Relaxed point defects in PbTe (Fm-3m)

Each is one defect in a periodic cell, named by the atoms that it adds and removes. Nearby atoms may have rearranged, and its site needn't be the most stable one. Unless it was free, the lattice is the bulk crystal's, which may come from another functional.

One Te vacancy (Pb27Te26, charge +2), relaxed in r2SCAN+rVV10:
53
Lattice="9.7373 0 -9.7373 0 9.7373 -9.7373 9.7373 9.7373 0" pbc="T T T"
Te 9.753 9.75 -16.255
Pb 6.539 9.682 -16.223
Te 16.209 16.209 -16.224
Pb 19.432 16.278 -16.246
Pb 6.525 6.506 -12.959
Te 9.761 6.475 -13.016
Te 6.496 9.747 -12.987
Pb 9.733 9.71 -12.985
Te 12.994 9.748 -13.01
Te 9.758 12.978 -13.014
Te 16.214 12.981 -13.003
Te 12.995 16.211 -13.01
Pb 13.001 6.538 -12.934
Pb 3.258 9.684 -12.936
Pb 6.558 12.981 -12.923
Pb 19.424 12.978 -12.94
Pb 12.991 12.98 -12.799
Pb 6.545 3.246 -9.788
Pb 3.241 6.543 -9.786
Pb 9.718 6.506 -9.769
Te 9.729 9.746 -9.755
Pb 12.976 9.687 -9.787
Pb 9.677 12.983 -9.81
Te 9.732 16.213 -9.755
Te 9.747 3.239 -9.734
Te 6.47 6.478 -9.723
Te 12.966 6.474 -9.725
Pb 16.24 6.514 -9.746
Pb 6.5 9.715 -9.748
Te 16.205 9.748 -9.722
Te 3.228 9.752 -9.722
Te 6.469 12.981 -9.725
Te 12.989 12.983 -9.738
Pb 3.254 3.242 -6.492
Te 6.491 3.24 -6.509
Pb 9.543 3.243 -6.502
Te 3.245 6.479 -6.501
Pb 6.546 6.537 -6.482
Te 9.757 6.471 -6.516
Pb 12.989 6.712 -6.492
Pb 3.246 9.512 -6.494
Te 6.471 9.748 -6.487
Pb 9.692 9.682 -6.511
Te 12.985 9.743 -6.496
Pb 6.68 12.98 -6.489
Te 9.746 12.981 -6.495
Te 3.237 3.242 -3.252
Te 9.758 9.744 -3.28
Te 6.496 6.478 -3.248
Pb 9.736 6.511 -3.245
Pb 6.519 9.719 -3.223
Pb 3.243 3.246 -0.192
Pb 9.714 9.718 -0.036

One Pb vacancy (Pb26Te27, charge -2), relaxed in r2SCAN+rVV10:
53
Lattice="9.7373 0 -9.7373 0 9.7373 -9.7373 9.7373 9.7373 0" pbc="T T T"
Te 9.739 9.737 -16.22
Te 12.976 12.982 -16.236
Te 16.215 16.22 -16.21
Pb 6.512 6.508 -12.967
Te 9.756 6.474 -12.99
Pb 12.971 6.51 -12.985
Te 6.494 9.74 -12.991
Pb 9.717 9.737 -13.012
Te 13.024 9.738 -13.018
Pb 6.518 12.968 -12.963
Te 9.756 13.008 -12.992
Pb 12.976 12.964 -12.98
Te 16.24 12.994 -12.978
Te 13.009 16.224 -13
Pb 9.747 3.204 -12.923
Pb 9.741 16.275 -12.938
Pb 6.466 9.733 -9.761
Te 12.998 13.001 -9.751
Pb 12.923 16.273 -9.752
Pb 6.553 3.199 -9.732
Te 9.745 3.26 -9.733
Pb 9.73 6.442 -9.745
Te 6.489 6.472 -9.725
Te 12.999 6.47 -9.749
Te 3.262 9.738 -9.74
Te 9.738 9.736 -9.736
Pb 13.01 9.738 -9.732
Te 16.224 9.736 -9.74
Te 6.488 13.004 -9.727
Pb 9.743 13.032 -9.731
Te 9.741 16.216 -9.736
Pb 6.537 16.27 -9.736
Pb 16.273 9.734 -6.557
Pb 9.723 16.27 -6.551
Pb 9.727 3.201 -6.539
Te 6.475 3.251 -6.475
Te 3.242 6.48 -6.498
Pb 6.491 6.508 -6.506
Te 9.728 6.467 -6.48
Pb 12.951 6.498 -6.522
Pb 3.191 9.732 -6.544
Te 6.458 9.735 -6.459
Pb 9.742 9.737 -6.466
Te 12.989 9.732 -6.488
Pb 6.497 12.958 -6.502
Te 9.727 13.002 -6.478
Pb 12.958 12.965 -6.517
Te 3.27 3.251 -3.266
Te 9.743 9.74 -3.251
Te 6.505 6.489 -3.237
Pb 6.53 9.738 -3.217
Pb 12.924 9.737 -3.201
Pb 3.199 3.202 -0.011

One interstitial Te atom (Pb27Te28, charge -2), loosely relaxed in r2SCAN+rVV10:
55
Lattice="9.7373 0 -9.7373 0 9.7373 -9.7373 9.7373 9.7373 0" pbc="T T T"
Te 12.69 12.777 -16.533
Te 16.509 16.472 -16.523
Te 9.758 9.726 -16.231
Te 14.603 14.569 -14.582
Te 9.806 6.475 -12.989
Te 6.467 9.703 -13.008
Pb 9.734 9.728 -12.995
Te 12.974 9.794 -12.973
Te 9.629 12.968 -12.987
Pb 6.658 6.483 -12.826
Pb 12.797 13.007 -12.791
Te 16.544 12.759 -12.685
Te 12.668 16.48 -12.705
Te 12.982 6.477 -9.804
Te 16.227 9.726 -9.757
Te 6.482 12.97 -9.836
Pb 9.735 0.005 -9.74
Pb 6.519 3.208 -9.686
Te 9.738 3.223 -9.737
Pb 3.205 6.517 -9.682
Te 6.482 6.477 -9.682
Pb 9.739 6.489 -9.733
Te 3.245 9.729 -9.722
Pb 6.481 9.726 -9.742
Te 9.736 9.715 -9.74
Pb 12.989 9.727 -9.737
Pb 9.736 12.969 -9.734
Te 9.731 16.206 -9.738
Te 12.991 12.973 -9.628
Pb 6.667 13.012 -6.654
Pb 12.852 6.496 -6.633
Pb 6.504 0.029 -6.518
Pb 9.692 3.213 -6.52
Te 6.481 3.288 -6.475
Pb 0.064 6.514 -6.534
Te 3.285 6.484 -6.465
Pb 6.46 6.491 -6.455
Te 9.685 6.48 -6.487
Pb 3.231 9.745 -6.512
Pb 9.737 9.731 -6.487
Te 13.009 9.725 -6.467
Te 6.506 9.788 -6.502
Te 9.847 12.972 -6.488
Pb 3.295 3.234 -6.447
Pb 6.452 3.221 -3.285
Te 3.265 3.291 -3.26
Pb 3.283 6.498 -3.29
Te 6.443 6.466 -3.292
Pb 3.227 0.027 -3.232
Pb 0.057 3.21 -3.221
Pb 9.661 6.516 -3.204
Pb 6.504 9.731 -3.234
Te 9.719 9.728 -3.246
Pb 3.219 3.21 -0.051
Pb 6.531 6.515 -0.068

One interstitial Pb atom (Pb28Te27, charge +4), loosely relaxed in r2SCAN+rVV10:
55
Lattice="9.7373 0 -9.7373 0 9.7373 -9.7373 9.7373 9.7373 0" pbc="T T T"
Te 16.487 16.211 -16.497
Pb 9.718 12.922 -16.254
Te 9.753 9.71 -16.222
Pb 12.986 9.75 -16.218
Te 13.022 13 -16.181
Pb 14.637 15.021 -14.579
Te 9.786 6.464 -12.986
Te 12.985 9.664 -12.97
Te 6.496 9.792 -12.985
Pb 9.744 9.755 -12.993
Te 9.679 12.973 -12.985
Te 16.218 12.976 -12.999
Pb 12.946 19.456 -12.954
Pb 12.741 12.739 -12.761
Te 12.753 16.21 -12.693
Pb 6.865 6.816 -12.623
Te 12.992 6.472 -9.765
Pb 3.221 12.924 -9.75
Pb 9.718 12.944 -9.754
Te 6.492 12.974 -9.805
Te 9.741 3.243 -9.735
Te 6.482 6.468 -9.698
Pb 9.73 6.46 -9.742
Te 3.253 9.712 -9.716
Te 9.743 9.702 -9.733
Pb 12.969 9.749 -9.742
Te 16.231 9.709 -9.75
Pb 6.482 9.756 -9.736
Pb 16.214 12.922 -9.745
Te 12.986 12.975 -9.671
Te 9.742 16.213 -9.734
Pb 3.198 6.492 -9.602
Pb 12.638 6.788 -6.83
Pb 6.707 12.738 -6.744
Te 6.516 3.23 -6.507
Pb 3.26 3.257 -6.47
Pb 0.11 6.495 -6.527
Pb 6.494 6.481 -6.502
Te 9.702 6.466 -6.484
Te 6.501 9.663 -6.493
Pb 16.252 9.719 -6.537
Pb 9.726 9.75 -6.505
Te 12.992 9.786 -6.479
Te 9.799 12.974 -6.488
Te 3.324 6.502 -6.402
Pb 6.448 3.271 -3.297
Te 6.429 6.498 -3.33
Pb 6.48 9.743 -3.265
Pb 9.736 12.924 -3.26
Te 3.233 3.229 -3.22
Pb 3.247 6.479 -3.233
Pb 9.64 6.498 -3.228
Te 9.733 9.707 -3.246
Pb 6.512 6.496 -0.13
Pb 9.727 9.721 -0.01

One interstitial Pb atom (Pb28Te27, charge +3, atomic moments summing to 0.6 μB), loosely relaxed in r2SCAN+rVV10:
55
Lattice="9.7373 0 -9.7373 0 9.7373 -9.7373 9.7373 9.7373 0" pbc="T T T"
Te 16.456 16.293 -16.447
Te 9.763 9.73 -16.218
Te 12.977 12.895 -16.232
Pb 14.637 14.885 -14.575
Te 9.783 6.48 -12.978
Te 12.978 9.678 -12.958
Te 6.494 9.777 -12.985
Pb 9.731 9.755 -12.998
Te 16.278 12.884 -12.95
Te 9.684 12.971 -12.977
Pb 12.725 12.737 -12.76
Pb 6.833 6.797 -12.653
Te 12.774 16.29 -12.747
Te 12.993 6.483 -9.757
Te 16.235 9.73 -9.755
Pb 6.473 9.756 -9.751
Te 6.499 12.973 -9.795
Pb 9.722 12.958 -9.751
Te 9.745 3.247 -9.731
Te 6.493 6.483 -9.702
Pb 9.734 6.472 -9.739
Te 3.258 9.733 -9.707
Te 9.746 9.725 -9.73
Pb 12.963 9.747 -9.743
Pb 16.221 12.943 -9.75
Te 12.992 12.973 -9.679
Te 9.743 16.23 -9.732
Pb 3.199 6.504 -9.644
Pb 12.67 6.758 -6.798
Pb 6.712 12.738 -6.754
Pb 16.256 9.737 -6.554
Te 6.507 3.234 -6.499
Pb 9.72 3.203 -6.522
Pb 3.269 3.261 -6.463
Pb 0.084 6.505 -6.533
Pb 6.475 6.462 -6.479
Te 9.711 6.482 -6.483
Pb 3.239 9.704 -6.495
Te 6.515 9.677 -6.501
Pb 9.727 9.749 -6.51
Te 13 9.761 -6.474
Te 9.792 12.972 -6.483
Te 3.318 6.474 -6.413
Pb 6.428 3.278 -3.316
Pb 3.266 6.463 -3.255
Te 6.435 6.479 -3.307
Pb 6.473 9.708 -3.269
Pb 9.738 12.941 -3.252
Te 3.246 3.236 -3.228
Pb 9.659 6.509 -3.219
Te 9.725 9.728 -3.24
Pb 12.928 9.737 -3.215
Pb 6.52 6.509 -0.086
Pb 3.216 3.206 -0.012
Pb 9.721 9.733 -0.013

One interstitial Pb atom (Pb28Te27, charge +1, atomic moments summing to 0.5 μB), relaxed in r2SCAN+rVV10:
55
Lattice="9.7373 0 -9.7373 0 9.7373 -9.7373 9.7373 9.7373 0" pbc="T T T"
Te 16.435 16.388 -16.429
Te 12.869 12.813 -16.339
Te 9.744 9.74 -16.228
Pb 9.74 12.942 -16.249
Pb 14.639 14.79 -14.564
Te 9.795 6.496 -12.993
Pb 9.735 9.746 -12.984
Te 12.975 9.699 -12.974
Te 6.487 9.781 -12.989
Te 9.709 12.967 -12.98
Te 16.353 12.796 -12.868
Pb 12.782 12.74 -12.791
Te 12.769 16.394 -12.79
Pb 6.784 6.763 -12.691
Te 12.989 6.497 -9.776
Te 6.495 12.966 -9.766
Pb 9.733 0.01 -9.741
Te 9.736 3.256 -9.739
Pb 3.213 6.496 -9.706
Te 6.48 6.498 -9.685
Pb 9.732 6.495 -9.741
Te 3.247 9.742 -9.731
Pb 6.491 9.744 -9.741
Pb 12.977 9.743 -9.743
Te 16.232 9.746 -9.746
Te 9.741 9.755 -9.736
Pb 3.226 12.945 -9.731
Pb 9.736 12.987 -9.739
Te 12.981 12.965 -9.706
Pb 16.241 12.953 -9.742
Te 9.74 16.255 -9.735
Pb 12.7 6.725 -6.773
Pb 6.685 12.74 -6.688
Pb 6.518 0.027 -6.531
Te 6.484 3.257 -6.488
Pb 6.454 6.436 -6.456
Pb 0.043 6.498 -6.526
Te 9.698 6.493 -6.488
Pb 3.226 9.685 -6.514
Te 6.5 9.696 -6.505
Pb 9.732 9.741 -6.498
Te 12.987 9.755 -6.49
Te 9.771 12.965 -6.496
Pb 3.294 3.257 -6.442
Te 3.295 6.441 -6.45
Pb 6.441 3.266 -3.301
Pb 3.28 6.44 -3.289
Te 6.442 6.444 -3.289
Pb 3.207 0.03 -3.22
Te 3.258 3.261 -3.247
Pb 9.69 6.502 -3.214
Pb 6.499 9.679 -3.239
Te 9.73 9.745 -3.242
Pb 9.741 12.95 -3.231
Pb 6.524 6.5 -0.04

Te in place of one Pb atom (Pb63Te65, charge +2), relaxed in r2SCAN+rVV10:
128
Lattice="-12.983 0 12.983 0 12.983 12.983 -12.983 12.983 0" pbc="T T T"
Pb -6.492 6.492 0.001
Pb -9.72 9.72 0.015
Te -12.993 12.984 3.081
Te -3.251 3.246 3.229
Te -6.488 6.491 3.241
Pb -3.251 6.492 3.246
Pb -6.493 3.253 3.25
Pb -0.001 3.266 3.263
Pb -9.726 6.491 3.266
Pb -12.979 9.718 3.264
Te -9.732 9.738 3.266
Pb -6.486 9.731 3.256
Pb -9.721 12.986 3.267
Pb -6.493 0 6.491
Te -6.496 3.24 6.491
Pb -9.734 3.254 6.504
Pb -3.253 3.251 6.479
Pb -12.981 6.491 6.492
Te -9.737 6.492 6.508
Pb -6.49 6.493 6.492
Te -3.24 6.487 6.481
Pb -9.728 9.733 6.506
Te -6.489 9.743 6.496
Pb -3.25 9.728 6.482
Te -12.977 9.75 6.488
Te -16.219 12.981 6.471
Pb -12.978 12.983 6.538
Te -9.752 12.986 6.49
Pb -6.492 12.983 6.491
Te -12.984 16.215 6.484
Pb -9.733 16.238 6.505
Pb -12.981 19.475 6.493
Pb -9.718 0.001 9.719
Pb -6.497 3.253 9.732
Pb -9.731 6.495 9.741
Te -6.496 6.49 9.744
Pb -3.257 6.485 9.721
Te -16.219 9.742 9.733
Pb -12.982 9.715 9.726
Pb -6.492 9.729 9.732
Te -3.247 9.73 9.721
Te -19.489 12.983 9.75
Pb -16.259 12.98 9.702
Te -12.989 12.981 9.708
Pb -9.723 12.984 9.727
Te -16.228 16.214 9.73
Pb -12.988 16.25 9.72
Pb -9.731 19.474 9.742
Pb -12.982 22.702 9.722
Te -9.741 3.249 9.752
Te -12.988 6.479 9.751
Te -9.743 9.746 9.759
Te -6.488 12.982 9.75
Te -9.749 16.223 9.758
Te -12.987 19.482 9.753
Te -12.981 0.005 12.987
Te -12.984 3.102 12.983
Te -16.217 6.479 12.972
Pb -12.984 6.535 12.984
Te -9.751 6.486 13
Pb -6.491 6.492 12.983
Pb -16.242 9.715 12.975
Te -12.981 9.709 12.988
Pb -9.72 9.717 12.996
Pb -3.261 9.719 12.973
Te -19.48 9.751 12.989
Te -6.483 9.751 12.983
Te -22.886 12.986 12.98
Pb -19.429 12.984 12.989
Te -16.258 12.982 12.969
Pb -12.983 12.984 12.984
Te -9.711 12.984 12.993
Pb -6.533 12.985 12.979
Te -3.084 12.982 12.981
Te -19.483 16.215 12.986
Te -6.491 16.215 12.979
Pb -22.704 16.251 12.997
Pb -16.247 16.251 12.973
Te -12.989 16.256 12.978
Pb -9.726 16.251 12.994
Pb -12.982 19.437 12.986
Te -16.215 19.482 12.972
Te -9.75 19.483 13
Te -12.984 22.864 12.983
Te -12.979 6.483 16.215
Te -16.216 9.743 16.211
Pb -12.977 9.716 16.248
Te -9.739 9.749 16.238
Te -19.484 12.983 16.215
Pb -16.245 12.982 16.236
Te -6.483 12.983 16.213
Pb -3.271 12.981 16.242
Te -22.72 16.234 16.249
Pb -19.474 16.236 16.235
Te -16.224 16.219 16.208
Pb -12.984 16.25 16.241
Te -9.748 16.224 16.236
Pb -22.709 19.479 16.249
Te -19.47 19.476 16.224
Pb -16.234 19.471 16.23
Te -12.979 19.483 16.215
Pb -19.469 22.714 16.237
Te -16.225 22.714 16.216
Te -12.979 12.982 16.257
Pb -9.708 12.986 16.263
Pb -12.989 12.984 19.434
Te -12.982 9.751 19.483
Te -16.219 12.98 19.466
Te -9.753 12.985 19.49
Te -19.479 16.223 19.474
Pb -16.237 16.234 19.462
Te -12.988 16.215 19.478
Te -22.72 19.478 19.491
Pb -19.472 19.474 19.476
Te -16.222 19.473 19.464
Pb -22.712 22.715 19.49
Te -19.471 22.726 19.478
Pb -16.232 22.712 19.465
Pb -16.245 12.979 22.697
Pb -19.48 16.236 22.713
Te -16.234 16.225 22.703
Pb -12.987 16.243 22.701
Te -19.479 19.475 22.727
Pb -16.241 19.474 22.704
Te -22.718 22.719 22.74
Pb -19.474 22.713 22.717
Te -12.979 12.98 22.876
Pb -16.25 16.244 25.954

Pb in place of one Te atom (Pb65Te63, charge -2), relaxed in r2SCAN+rVV10:
128
Lattice="-12.983 0 12.983 0 12.983 12.983 -12.983 12.983 0" pbc="T T T"
Pb -9.722 9.744 0.02
Pb -3.237 0.021 3.247
Te -3.271 3.246 3.25
Pb -9.737 6.496 3.247
Te -6.489 6.49 3.226
Pb -3.236 6.47 3.248
Te -9.731 9.712 3.248
Pb -6.507 9.74 3.234
Pb -12.96 9.744 3.259
Te -12.998 12.966 3.262
Te -6.502 3.24 6.483
Pb -3.253 3.246 6.472
Te -9.757 6.49 6.495
Pb -6.518 6.476 6.465
Te -3.266 6.495 6.499
Te -12.996 9.738 6.515
Pb -9.747 9.741 6.474
Te -6.497 9.729 6.482
Pb -3.256 9.737 6.483
Te -16.249 12.98 6.499
Pb -12.987 12.995 6.497
Te -9.749 12.96 6.508
Te -13.012 16.23 6.522
Pb -12.988 19.465 6.497
Pb -9.733 0.021 9.747
Te -9.728 3.246 9.716
Pb -6.509 3.246 9.733
Pb -16.225 6.485 9.738
Pb -9.733 6.471 9.748
Te -6.481 6.495 9.717
Te -16.211 9.742 9.743
Te -9.719 9.738 9.741
Pb -6.492 9.737 9.725
Te -3.229 9.742 9.742
Te -19.463 12.98 9.717
Pb -16.225 12.998 9.739
Pb -9.733 13.004 9.728
Te -6.482 12.979 9.72
Te -16.218 16.234 9.742
Pb -12.957 16.232 9.742
Pb -16.224 19.466 9.739
Pb -9.733 19.453 9.73
Pb -12.96 3.25 9.758
Te -12.979 6.499 9.756
Pb -12.962 9.741 9.751
Te -12.98 12.984 9.76
Te -9.731 16.229 9.763
Te -12.98 19.482 9.76
Pb -16.206 3.249 13.003
Te -12.987 3.258 12.975
Te -16.208 6.498 12.983
Pb -12.959 6.492 13.005
Te -9.72 6.512 12.97
Te -19.448 9.737 12.965
Pb -16.212 9.741 12.997
Te -12.967 9.746 12.995
Pb -9.722 9.731 13.003
Te -6.465 9.738 12.965
Pb -25.942 12.999 13.006
Te -22.702 12.965 12.968
Pb -19.468 12.994 12.979
Te -16.205 12.984 12.983
Pb -12.955 13 13.009
Te -9.715 12.982 12.984
Pb -6.484 12.993 12.977
Te -3.224 12.983 12.983
Te -19.443 16.229 12.956
Pb -16.223 16.232 13.006
Te -12.97 16.235 12.994
Pb -9.72 16.228 12.974
Te -6.467 16.229 12.965
Pb -19.468 19.464 12.978
Te -16.205 19.481 12.982
Pb -12.955 19.469 13.01
Te -9.714 19.477 12.985
Pb -6.485 19.464 12.977
Pb -16.212 22.723 12.997
Te -12.966 22.726 12.994
Pb -22.708 16.23 13.137
Te -12.996 6.512 16.244
Te -16.218 9.738 16.235
Pb -12.96 9.732 16.242
Pb -6.506 9.727 16.216
Te -9.73 9.755 16.232
Te -19.458 12.959 16.217
Pb -16.239 13.004 16.23
Pb -9.738 12.965 16.229
Te -6.489 12.976 16.21
Pb -22.722 13.135 16.228
Pb -25.815 16.23 16.239
Pb -22.722 16.226 16.23
Pb -19.63 16.226 16.219
Te -16.203 16.229 16.231
Pb -12.996 16.229 16.245
Te -9.738 16.218 16.235
Pb -6.483 16.225 16.214
Pb -22.719 19.316 16.23
Te -19.455 19.489 16.216
Pb -16.237 19.453 16.23
Te -16.218 22.721 16.235
Te -12.983 12.982 16.251
Te -12.982 19.478 16.251
Pb -22.732 16.227 19.322
Pb -6.518 12.989 19.449
Te -12.997 9.738 19.498
Pb -9.746 9.728 19.458
Pb -19.497 12.986 19.452
Te -16.247 12.98 19.48
Pb -12.989 12.994 19.481
Te -9.757 12.977 19.477
Te -19.466 16.221 19.486
Pb -16.251 16.229 19.458
Te -13.003 16.229 19.496
Pb -9.755 16.226 19.488
Te -22.733 19.491 19.493
Pb -19.497 19.461 19.452
Te -16.247 19.478 19.48
Pb -12.989 19.465 19.48
Te -19.478 22.715 19.463
Pb -16.238 22.721 19.467
Pb -16.225 12.997 22.722
Te -12.98 12.984 22.741
Pb -19.489 16.228 22.7
Te -16.218 16.235 22.725
Te -19.465 19.478 22.703
Pb -25.945 22.724 22.734
Te -22.702 22.721 22.724
Pb -19.475 22.72 22.707
